Relaxed structures from a DFT study of SiMe3Cl adsorbed on Si0.5Ge0.5(100)-(2×1), with one Cl on each dimer atom

They can include metastable forms and reference structures, such as a clean host or a free molecule. Learned potentials proposed many of the starting structures, and made any amorphous part.

A slab (C3Cl9Ge28H25Si29), relaxed in r2SCAN+rVV10 with the first 32 atoms held:
94
Lattice="11.0667 0 0 0 11.0667 0 0 0 32" pbc="T T F"
H 3.596 0.844 5.008
H 9.13 0.837 5.006
H 4.705 1.918 5.013
H 10.255 1.961 5.027
H 0.814 3.579 5.035
H 6.37 3.603 5.013
H 1.926 4.693 5.019
H 7.489 4.716 5.039
H 9.122 6.337 5.039
H 3.593 6.367 5
H 4.722 7.495 5.027
H 10.248 7.492 5.04
H 0.82 9.111 5.042
H 6.348 9.117 5.04
H 1.931 10.231 5.012
H 7.464 10.232 5.009
Ge 2.767 0 5.954
Ge 8.3 0 5.954
Si 0 2.767 5.954
Ge 5.533 2.767 5.954
Ge 2.767 5.533 5.954
Si 8.3 5.533 5.954
Si 0 8.3 5.954
Si 5.533 8.3 5.954
Si 1.383 1.383 7.337
Ge 6.917 1.383 7.337
Si 4.15 4.15 7.337
Ge 9.683 4.15 7.337
Si 1.383 6.917 7.337
Si 6.917 6.917 7.337
Ge 4.15 9.683 7.337
Ge 9.683 9.683 7.337
Si 2.725 2.804 8.668
Si 0.047 5.513 8.696
Ge 5.537 5.533 8.717
Ge 2.752 8.281 8.735
Si 8.259 8.301 8.682
Si 5.546 11.048 8.709
Ge 0.002 0.043 8.757
Ge 8.331 2.743 8.779
Ge 4.114 1.381 9.987
Ge 9.662 6.897 9.986
Si 1.364 4.125 10.12
Si 6.937 4.163 10.061
Si 1.4 9.701 10.06
Si 9.714 1.4 10.216
Ge 4.162 6.923 10.208
Ge 6.905 9.666 10.156
Ge 5.537 2.773 11.367
Si 8.283 5.54 11.371
Ge 11.053 8.322 11.367
Si 2.77 11.055 11.377
Si 0.032 2.766 11.566
Ge 2.725 5.492 11.588
Si 5.537 8.309 11.626
Ge 8.338 11.061 11.615
Si 1.432 1.293 12.824
Si 6.971 6.848 12.836
Si 4.103 9.765 12.85
Ge 6.833 1.416 12.929
Ge 4.215 4.099 12.928
Ge 9.651 4.228 12.865
Ge 1.293 6.963 12.919
Si 9.772 9.627 12.897
Si 5.015 0.444 14.129
Ge 3.271 2.179 14.104
Ge 7.752 3.331 14.133
Si 6.033 5.103 14.11
Si 10.545 6.037 14.147
Ge 8.808 7.78 14.091
Ge 2.25 8.875 14.099
Si 0.481 10.605 14.082
Cl 11.048 0.073 15.996
Cl 5.563 5.674 16.016
Cl 2.725 2.684 16.138
Cl 11.011 5.54 16.075
Cl 8.249 8.314 16.109
Cl 2.767 8.38 16.141
Cl 5.488 11.011 16.055
Cl 8.237 2.866 16.189
H 2.786 5.435 17.504
H 5.235 3.548 18.068
C 2.513 5.349 18.557
H 1.802 4.524 18.654
H 2.006 6.27 18.85
C 4.933 3.513 19.116
H 4.301 2.631 19.252
Cl 5.287 6.676 19.332
Si 4.011 5.048 19.617
H 5.83 3.383 19.724
C 3.57 5.012 21.422
H 2.895 4.178 21.632
H 3.071 5.934 21.724
H 4.459 4.89 22.042

A slab (C3Cl9Ge28H25Si29), relaxed in r2SCAN+rVV10 with the first 32 atoms held:
94
Lattice="11.0667 0 0 0 11.0667 0 0 0 32" pbc="T T F"
H 3.596 0.844 5.008
H 9.13 0.837 5.006
H 4.705 1.918 5.013
H 10.255 1.961 5.027
H 0.814 3.579 5.035
H 6.37 3.603 5.013
H 1.926 4.693 5.019
H 7.489 4.716 5.039
H 9.122 6.337 5.039
H 3.593 6.367 5
H 4.722 7.495 5.027
H 10.248 7.492 5.04
H 0.82 9.111 5.042
H 6.348 9.117 5.04
H 1.931 10.231 5.012
H 7.464 10.232 5.009
Ge 2.767 0 5.954
Ge 8.3 0 5.954
Si 0 2.767 5.954
Ge 5.533 2.767 5.954
Ge 2.767 5.533 5.954
Si 8.3 5.533 5.954
Si 0 8.3 5.954
Si 5.533 8.3 5.954
Si 1.383 1.383 7.337
Ge 6.917 1.383 7.337
Si 4.15 4.15 7.337
Ge 9.683 4.15 7.337
Si 1.383 6.917 7.337
Si 6.917 6.917 7.337
Ge 4.15 9.683 7.337
Ge 9.683 9.683 7.337
Si 2.725 2.804 8.668
Si 0.047 5.513 8.696
Ge 5.536 5.533 8.717
Ge 2.752 8.281 8.736
Si 8.259 8.302 8.682
Si 5.546 11.048 8.709
Ge 0.002 0.043 8.757
Ge 8.332 2.743 8.78
Ge 4.114 1.382 9.987
Ge 9.663 6.898 9.986
Si 1.364 4.125 10.12
Si 6.937 4.163 10.06
Si 1.4 9.703 10.061
Si 9.715 1.4 10.216
Ge 4.162 6.923 10.208
Ge 6.905 9.667 10.155
Ge 5.538 2.772 11.366
Si 8.284 5.54 11.369
Ge 11.054 8.322 11.368
Si 2.77 11.057 11.378
Si 0.034 2.765 11.568
Ge 2.725 5.492 11.588
Si 5.537 8.309 11.625
Ge 8.338 11.061 11.615
Si 1.433 1.295 12.828
Si 6.972 6.849 12.833
Si 4.103 9.766 12.848
Ge 6.834 1.416 12.929
Ge 4.216 4.098 12.927
Ge 9.651 4.228 12.863
Ge 1.294 6.964 12.921
Si 9.772 9.628 12.898
Si 5.017 0.441 14.13
Ge 3.275 2.18 14.109
Ge 7.752 3.333 14.133
Si 6.033 5.104 14.106
Si 10.544 6.037 14.145
Ge 8.808 7.78 14.09
Ge 2.251 8.876 14.1
Si 0.482 10.605 14.083
Cl 11.05 0.073 15.997
Cl 5.557 5.69 16.007
Cl 2.742 2.692 16.146
Cl 11.005 5.539 16.074
Cl 8.249 8.31 16.11
Cl 2.774 8.386 16.14
Cl 5.494 10.997 16.052
Cl 8.238 2.867 16.189
H 2.736 5.452 17.509
H 5.287 3.839 18.263
C 2.466 5.472 18.566
H 1.876 6.373 18.745
H 1.832 4.604 18.766
Cl 5.116 7.118 19.143
C 5.02 3.927 19.317
H 4.467 3.026 19.597
Si 3.982 5.436 19.64
H 5.942 3.951 19.9
C 3.55 5.586 21.441
H 2.98 6.496 21.634
H 2.943 4.734 21.759
H 4.447 5.611 22.061

A slab (C3Cl9Ge28H25Si29), relaxed in r2SCAN+rVV10 with the first 32 atoms held:
94
Lattice="11.0667 0 0 0 11.0667 0 0 0 32" pbc="T T F"
H 3.596 0.844 5.008
H 9.13 0.837 5.006
H 4.705 1.918 5.013
H 10.255 1.961 5.027
H 0.814 3.579 5.035
H 6.37 3.603 5.013
H 1.926 4.693 5.019
H 7.489 4.716 5.039
H 9.122 6.337 5.039
H 3.593 6.367 5
H 4.722 7.495 5.027
H 10.248 7.492 5.04
H 0.82 9.111 5.042
H 6.348 9.117 5.04
H 1.931 10.231 5.012
H 7.464 10.232 5.009
Ge 2.767 0 5.954
Ge 8.3 0 5.954
Si 0 2.767 5.954
Ge 5.533 2.767 5.954
Ge 2.767 5.533 5.954
Si 8.3 5.533 5.954
Si 0 8.3 5.954
Si 5.533 8.3 5.954
Si 1.383 1.383 7.337
Ge 6.917 1.383 7.337
Si 4.15 4.15 7.337
Ge 9.683 4.15 7.337
Si 1.383 6.917 7.337
Si 6.917 6.917 7.337
Ge 4.15 9.683 7.337
Ge 9.683 9.683 7.337
Si 2.725 2.805 8.668
Si 0.047 5.513 8.696
Ge 5.537 5.533 8.718
Ge 2.754 8.28 8.735
Si 8.258 8.301 8.682
Si 5.546 11.048 8.709
Ge 0.002 0.044 8.757
Ge 8.33 2.744 8.78
Ge 4.115 1.383 9.987
Ge 9.659 6.894 9.985
Si 1.366 4.128 10.121
Si 6.936 4.164 10.063
Si 1.401 9.701 10.058
Si 9.715 1.401 10.215
Ge 4.164 6.922 10.21
Ge 6.902 9.664 10.156
Ge 5.537 2.773 11.37
Si 8.28 5.54 11.377
Ge 11.055 8.317 11.36
Si 2.771 11.055 11.374
Si 0.034 2.769 11.564
Ge 2.729 5.492 11.593
Si 5.537 8.306 11.632
Ge 8.335 11.062 11.608
Si 1.435 1.3 12.818
Ge 6.836 1.416 12.928
Ge 4.22 4.099 12.937
Ge 9.654 4.23 12.865
Si 6.97 6.848 12.851
Ge 1.296 6.967 12.92
Si 9.771 9.625 12.88
Si 4.103 9.768 12.85
Si 5.02 0.443 14.129
Ge 3.273 2.176 14.109
Ge 7.765 3.323 14.139
Si 6.041 5.093 14.127
Si 10.548 6.04 14.147
Ge 8.814 7.785 14.091
Ge 2.24 8.889 14.095
Si 0.47 10.613 14.061
Cl 10.982 0.07 15.961
Cl 5.553 5.628 16.042
Cl 2.715 2.656 16.147
Cl 11.011 5.539 16.075
Cl 8.271 8.331 16.111
Cl 5.501 11.005 16.052
Cl 8.277 2.827 16.179
Cl 2.729 8.43 16.153
H 0.099 2.833 17.601
H 1.675 0.224 18.271
C 0.083 3.057 18.669
H 0.969 3.655 18.9
H 10.265 3.664 18.871
Cl 9.444 0.416 19.089
C 1.562 0.438 19.335
H 2.467 0.953 19.669
Si 0.068 1.492 19.672
H 1.499 10.553 19.867
C 10.956 1.845 21.489
H 10.055 2.427 21.69
H 0.749 2.413 21.853
H 10.895 0.919 22.064

A slab (C3Cl9Ge28H25Si29), relaxed in r2SCAN+rVV10 with the first 32 atoms held:
94
Lattice="11.0667 0 0 0 11.0667 0 0 0 32" pbc="T T F"
H 3.596 0.844 5.008
H 9.13 0.837 5.006
H 4.705 1.918 5.013
H 10.255 1.961 5.027
H 0.814 3.579 5.035
H 6.37 3.603 5.013
H 1.926 4.693 5.019
H 7.489 4.716 5.039
H 9.122 6.337 5.039
H 3.593 6.367 5
H 4.722 7.495 5.027
H 10.248 7.492 5.04
H 0.82 9.111 5.042
H 6.348 9.117 5.04
H 1.931 10.231 5.012
H 7.464 10.232 5.009
Ge 2.767 0 5.954
Ge 8.3 0 5.954
Si 0 2.767 5.954
Ge 5.533 2.767 5.954
Ge 2.767 5.533 5.954
Si 8.3 5.533 5.954
Si 0 8.3 5.954
Si 5.533 8.3 5.954
Si 1.383 1.383 7.337
Ge 6.917 1.383 7.337
Si 4.15 4.15 7.337
Ge 9.683 4.15 7.337
Si 1.383 6.917 7.337
Si 6.917 6.917 7.337
Ge 4.15 9.683 7.337
Ge 9.683 9.683 7.337
Si 2.725 2.804 8.668
Si 0.047 5.513 8.696
Ge 5.536 5.533 8.717
Ge 2.752 8.281 8.736
Si 8.259 8.302 8.682
Si 5.546 11.048 8.709
Ge 0.001 0.043 8.757
Ge 8.332 2.742 8.779
Ge 4.114 1.382 9.986
Ge 9.663 6.898 9.985
Si 1.364 4.125 10.12
Si 6.937 4.163 10.06
Si 1.4 9.703 10.061
Si 9.715 1.4 10.216
Ge 4.162 6.923 10.207
Ge 6.905 9.667 10.155
Ge 5.538 2.771 11.365
Si 8.284 5.54 11.369
Ge 11.054 8.322 11.367
Si 2.77 11.057 11.377
Si 0.034 2.765 11.567
Ge 2.725 5.492 11.587
Si 5.536 8.309 11.625
Ge 8.338 11.061 11.615
Si 1.433 1.296 12.828
Si 6.972 6.848 12.833
Si 4.102 9.766 12.848
Ge 6.832 1.415 12.928
Ge 4.215 4.096 12.924
Ge 9.651 4.227 12.862
Ge 1.294 6.963 12.919
Si 9.771 9.627 12.898
Si 5.016 0.441 14.13
Ge 3.274 2.18 14.11
Ge 7.752 3.331 14.131
Si 6.033 5.101 14.103
Si 10.544 6.036 14.144
Ge 8.808 7.779 14.09
Ge 2.249 8.876 14.099
Si 0.481 10.605 14.081
Cl 11.052 0.073 15.997
Cl 5.554 5.683 16.004
Cl 2.743 2.699 16.146
Cl 11.008 5.537 16.072
Cl 8.249 8.306 16.11
Cl 2.773 8.388 16.139
Cl 5.495 10.996 16.051
Cl 8.237 2.869 16.188
H 2.755 5.45 17.5
H 5.34 3.964 18.373
C 2.475 5.524 18.552
H 1.849 6.41 18.673
H 1.873 4.645 18.801
Cl 5.071 7.289 19.046
C 5.069 4.116 19.419
Si 3.982 5.608 19.637
H 4.547 3.219 19.763
H 5.99 4.213 19.996
C 3.525 5.859 21.422
H 2.91 6.752 21.547
H 2.957 5.002 21.794
H 4.414 5.972 22.044
